Relaxed structures from a DFT study of B on C's site next to Cl on C's site in SiC (P63mc); 4H polytype

They can include metastable forms, forms that only their symmetry keeps from distorting, and reference structures, such as a clean host or a free molecule. Many lattices were held, and may come from another functional. Learned potentials proposed many of the starting structures, and made any amorphous part.

A supercell with the defect (1 B, 46 C, 1 Cl and 48 Si atoms, charge +2), relaxed in HSE06:
96
Lattice="9.2337 5.3311 0 -9.2337 5.3311 0 0 5.3311 10.0772" pbc="T T T"
Si 1.544 2.668 0.021
Si -6.116 5.315 0.008
Si 3.031 5.321 0.01
Si -3.091 5.374 0.006
Si 0.007 5.376 0.006
Si -4.651 7.962 0.008
Si -1.548 7.993 0.019
Si 1.571 7.968 0.01
Si 4.608 7.991 0.021
Si -1.541 3.026 0.138
Si 5.816 5.136 0.125
Si 0.313 10.483 0.141
C -1.527 2.705 1.922
C 1.538 2.662 1.895
C -6.155 5.328 1.892
C -3.08 5.338 1.892
C 0.002 5.334 1.891
C 3.047 5.326 1.892
B 6.163 5.338 1.929
C -4.64 7.969 1.892
C -1.521 7.969 1.894
C 1.547 7.993 1.893
C 4.6 8.023 1.894
C 0.042 10.653 1.924
Si 0.016 1.786 2.535
Si 1.534 4.44 2.519
Si -4.623 4.451 2.519
Si -1.535 4.488 2.548
Si -6.16 7.095 2.529
Si -3.085 7.117 2.517
Si 0.013 7.102 2.518
Si 3.083 7.098 2.528
Si 6.134 7.15 2.544
Si -1.514 9.74 2.532
Si 4.575 4.416 2.55
Si 1.582 9.752 2.56
C 1.548 4.431 4.407
C -1.537 4.45 4.423
C -6.158 7.101 4.42
C -3.08 7.113 4.41
C 0.007 7.106 4.411
C 3.079 7.101 4.419
C 6.157 7.132 4.438
C -4.632 9.763 4.442
C -1.52 9.778 4.424
C 1.545 9.766 4.432
C 4.605 9.77 4.407
C -0.002 12.438 4.418
Si -3.102 5.327 4.989
Si 0.025 5.322 4.99
Si 3.078 5.326 5.041
Si -7.693 7.992 5.035
Si -4.625 7.997 5.041
Si -1.535 8.018 4.989
Si 1.545 7.991 5.041
Si 4.612 7.997 5.039
Si 7.694 7.998 5.042
Si -3.079 10.668 5.014
Si 0.004 10.662 5.042
Si 3.076 10.662 5.04
C 0.018 5.32 6.9
C -4.619 7.994 6.934
C -1.541 8.015 6.901
C 1.534 7.994 6.938
C 4.605 7.997 6.923
C -6.162 10.659 6.93
C -3.078 10.664 6.917
C -0.001 10.665 6.93
C 3.072 10.657 6.924
C 6.135 10.653 6.901
C -1.536 13.331 6.934
C 1.539 13.328 6.925
Si -1.539 6.22 7.162
Si 1.551 6.222 7.545
Si -3.091 8.898 7.537
Si 0.006 8.897 7.541
Si 6.145 8.865 7.534
Si -4.62 11.55 7.54
Si 1.537 11.552 7.546
Si 4.593 11.555 7.538
Si 0.004 14.204 7.543
Si -6.158 8.885 7.554
Si 3.074 8.886 7.556
Si -1.543 11.551 7.551
Cl -1.523 6.228 9.418
C 6.133 8.848 9.422
C -3.093 8.905 9.448
C 0.01 8.909 9.449
C -4.622 11.546 9.438
C -1.543 11.56 9.45
C 1.532 11.554 9.441
C 4.572 11.554 9.424
C 1.563 6.22 9.45
C -6.151 8.881 9.451
C 3.065 8.881 9.454
C 0.01 14.198 9.451

A supercell with the defect (1 B, 46 C, 1 Cl and 48 Si atoms, charge +2), relaxed in PBEsol:
96
Lattice="9.2337 5.3311 0 -9.2337 5.3311 0 0 5.3311 10.0772" pbc="T T T"
Si 1.544 2.668 0.021
Si -6.117 5.315 0.008
Si 3.034 5.321 0.01
Si -3.09 5.372 0.006
Si 0.006 5.373 0.006
Si -4.649 7.963 0.008
Si -1.548 7.992 0.019
Si 1.57 7.969 0.01
Si 4.607 7.991 0.02
Si -1.541 3.025 0.138
Si 5.816 5.136 0.127
Si 0.313 10.483 0.141
C -1.527 2.702 1.926
C 1.539 2.662 1.895
C -6.156 5.329 1.891
C -3.081 5.337 1.892
C 0.003 5.333 1.891
C 3.048 5.327 1.891
B 6.166 5.339 1.934
C -4.639 7.97 1.892
C -1.521 7.968 1.894
C 1.546 7.993 1.893
C 4.6 8.024 1.894
C 0.04 10.654 1.927
Si 0.015 1.785 2.536
Si 1.534 4.439 2.519
Si 4.575 4.416 2.549
Si -4.623 4.451 2.519
Si -1.535 4.488 2.548
Si -6.16 7.095 2.529
Si -3.084 7.117 2.517
Si 0.014 7.101 2.519
Si 3.083 7.099 2.528
Si 6.134 7.152 2.546
Si -1.513 9.738 2.533
Si 1.582 9.752 2.559
C -1.537 4.45 4.424
C 1.549 4.431 4.406
C -6.158 7.101 4.419
C -3.08 7.114 4.41
C 0.007 7.106 4.411
C 3.079 7.102 4.418
C 6.157 7.133 4.439
C -4.631 9.764 4.441
C -1.52 9.779 4.425
C 1.544 9.767 4.432
C 4.605 9.77 4.407
C -0.002 12.439 4.418
Si -3.102 5.328 4.991
Si 0.026 5.322 4.992
Si 3.078 5.327 5.041
Si -7.692 7.992 5.036
Si -4.624 7.998 5.041
Si -1.535 8.018 4.99
Si 1.545 7.991 5.042
Si 4.612 7.997 5.039
Si 7.694 7.999 5.044
Si -3.079 10.669 5.014
Si 0.004 10.663 5.043
Si 3.076 10.662 5.04
C 0.022 5.317 6.9
C -4.619 7.994 6.933
C -1.541 8.019 6.902
C 1.535 7.994 6.937
C 4.604 7.996 6.923
C -6.161 10.659 6.928
C -3.078 10.665 6.916
C -0.001 10.666 6.93
C 3.072 10.657 6.923
C 6.132 10.651 6.902
C -1.535 13.33 6.934
C 1.54 13.328 6.925
Si -1.539 6.22 7.16
Si 1.551 6.223 7.545
Si -3.092 8.899 7.536
Si 0.006 8.898 7.541
Si 6.145 8.864 7.534
Si -4.62 11.55 7.539
Si 1.537 11.552 7.546
Si 4.593 11.556 7.537
Si 0.004 14.203 7.543
Si -6.158 8.886 7.553
Si 3.074 8.886 7.557
Si -1.544 11.551 7.551
Cl -1.526 6.225 9.418
C 1.563 6.223 9.448
C 6.135 8.846 9.421
C -6.152 8.881 9.45
C -3.097 8.905 9.446
C 0.013 8.908 9.446
C -4.623 11.546 9.437
C -1.543 11.559 9.449
C 1.532 11.554 9.44
C 4.572 11.557 9.422
C 0.008 14.195 9.45
C 3.066 8.882 9.453

A supercell with the defect (1 B, 46 C, 1 Cl and 48 Si atoms, charge +2), relaxed in RPBE:
96
Lattice="9.2337 5.3311 0 -9.2337 5.3311 0 0 5.3311 10.0772" pbc="T T T"
Si 1.545 2.668 0.021
Si -6.117 5.315 0.008
Si 3.034 5.322 0.01
Si -3.09 5.372 0.006
Si 0.006 5.374 0.006
Si -4.649 7.963 0.008
Si -1.548 7.992 0.019
Si 1.57 7.969 0.009
Si 4.607 7.991 0.02
Si -1.541 3.028 0.139
Si 5.814 5.135 0.129
Si 0.315 10.481 0.142
C -1.527 2.701 1.926
C 1.538 2.662 1.895
C -6.155 5.329 1.892
C -3.081 5.337 1.892
C 0.003 5.333 1.891
C 3.048 5.327 1.892
B 6.166 5.339 1.935
C -4.639 7.97 1.892
C -1.522 7.968 1.894
C 1.546 7.993 1.894
C 4.6 8.023 1.894
C 0.039 10.654 1.927
Si 0.015 1.785 2.536
Si 1.534 4.44 2.519
Si 4.577 4.417 2.549
Si -4.623 4.451 2.519
Si -1.535 4.488 2.548
Si -6.16 7.095 2.53
Si -3.084 7.117 2.518
Si 0.013 7.101 2.519
Si 3.083 7.099 2.528
Si 6.134 7.15 2.545
Si -1.515 9.739 2.533
Si 1.581 9.752 2.559
C -1.537 4.45 4.424
C 1.549 4.431 4.406
C -6.158 7.101 4.419
C -3.08 7.114 4.41
C 0.007 7.106 4.411
C 3.079 7.102 4.418
C 6.157 7.133 4.438
C -4.631 9.764 4.441
C -1.52 9.779 4.425
C 1.544 9.767 4.432
C 4.605 9.77 4.407
C -0.002 12.438 4.418
Si -3.102 5.328 4.991
Si 0.025 5.322 4.991
Si 3.078 5.327 5.04
Si -7.692 7.992 5.035
Si -4.625 7.998 5.04
Si -1.535 8.018 4.99
Si 1.546 7.991 5.041
Si 4.612 7.997 5.039
Si 7.694 7.999 5.043
Si -3.079 10.669 5.013
Si 0.004 10.663 5.043
Si 3.076 10.662 5.04
C 0.022 5.317 6.901
C -4.619 7.994 6.933
C -1.541 8.019 6.903
C 1.535 7.994 6.937
C 4.604 7.997 6.923
C -6.161 10.659 6.929
C -3.078 10.665 6.916
C -0.001 10.666 6.93
C 3.072 10.657 6.923
C 6.132 10.651 6.902
C -1.535 13.33 6.934
C 1.54 13.328 6.925
Si -1.539 6.22 7.158
Si 1.551 6.222 7.545
Si -3.092 8.899 7.536
Si 0.006 8.898 7.541
Si 6.145 8.864 7.534
Si -4.62 11.55 7.539
Si 1.537 11.552 7.546
Si 4.593 11.556 7.538
Si 0.004 14.203 7.543
Si -6.158 8.885 7.553
Si 3.075 8.886 7.557
Si -1.544 11.551 7.551
Cl -1.526 6.225 9.419
C 1.563 6.223 9.447
C 6.136 8.846 9.421
C -6.152 8.881 9.449
C -3.097 8.905 9.445
C 0.014 8.908 9.446
C -4.623 11.546 9.437
C -1.543 11.559 9.449
C 1.533 11.554 9.44
C 4.572 11.557 9.422
C 0.007 14.195 9.449
C 3.066 8.882 9.453

A supercell with the defect (1 B, 46 C, 1 Cl and 48 Si atoms, charge +2), relaxed in r2SCAN:
96
Lattice="9.2337 5.3311 0 -9.2337 5.3311 0 0 5.3311 10.0772" pbc="T T T"
Si 1.544 2.669 0.022
Si -6.117 5.316 0.008
Si 3.03 5.322 0.01
Si -3.091 5.374 0.007
Si 0.007 5.375 0.006
Si -4.651 7.962 0.008
Si -1.55 7.994 0.02
Si 1.569 7.969 0.01
Si 4.607 7.991 0.021
Si -1.541 3.024 0.136
Si 5.817 5.138 0.127
Si 0.309 10.486 0.138
C -1.526 2.705 1.92
C 1.539 2.662 1.894
C -6.154 5.329 1.892
C -3.081 5.338 1.892
C 0.003 5.335 1.891
C 3.046 5.326 1.891
B 6.164 5.339 1.93
C -4.64 7.97 1.892
C -1.523 7.969 1.894
C 1.547 7.993 1.893
C 4.6 8.023 1.894
C 0.042 10.654 1.922
Si 0.017 1.786 2.534
Si 1.534 4.439 2.519
Si -4.623 4.45 2.52
Si -1.534 4.489 2.549
Si -6.16 7.095 2.529
Si -3.086 7.117 2.518
Si 0.013 7.103 2.518
Si 3.082 7.098 2.527
Si 6.135 7.15 2.543
Si -1.515 9.74 2.532
Si 4.576 4.418 2.551
Si 1.582 9.753 2.559
C -1.536 4.449 4.423
C 1.547 4.43 4.407
C -6.158 7.1 4.42
C -3.08 7.113 4.41
C 0.007 7.106 4.41
C 3.08 7.1 4.418
C 6.157 7.131 4.437
C -4.631 9.762 4.442
C -1.519 9.777 4.425
C 1.545 9.765 4.431
C 4.606 9.769 4.408
C -0.002 12.436 4.417
Si -3.101 5.327 4.99
Si 0.026 5.321 4.992
Si 3.079 5.324 5.041
Si -7.693 7.989 5.036
Si -4.625 7.996 5.041
Si -1.535 8.017 4.99
Si 1.546 7.989 5.04
Si 4.612 7.995 5.038
Si 7.694 7.996 5.042
Si -3.078 10.668 5.016
Si 0.005 10.66 5.042
Si 3.077 10.66 5.04
C 0.019 5.321 6.901
C -4.619 7.994 6.933
C -1.541 8.015 6.902
C 1.535 7.994 6.936
C 4.605 7.997 6.923
C -6.161 10.659 6.929
C -3.078 10.664 6.918
C -0.001 10.665 6.929
C 3.073 10.657 6.924
C 6.137 10.654 6.901
C -1.536 13.331 6.934
C 1.539 13.328 6.926
Si -1.538 6.221 7.166
Si 1.552 6.223 7.544
Si -3.091 8.898 7.537
Si 0.007 8.897 7.54
Si 6.144 8.866 7.535
Si -4.62 11.55 7.54
Si 1.537 11.552 7.546
Si 4.594 11.556 7.538
Si 0.003 14.205 7.545
Si -6.158 8.885 7.554
Si 3.074 8.886 7.556
Si -1.543 11.551 7.552
Cl -1.526 6.228 9.419
C 1.562 6.221 9.45
C 6.132 8.849 9.423
C -3.093 8.905 9.448
C 0.01 8.909 9.448
C -4.623 11.546 9.439
C 1.532 11.555 9.441
C 4.572 11.554 9.425
C -6.152 8.881 9.451
C 3.064 8.882 9.453
C -1.543 11.561 9.45
C 0.009 14.2 9.452
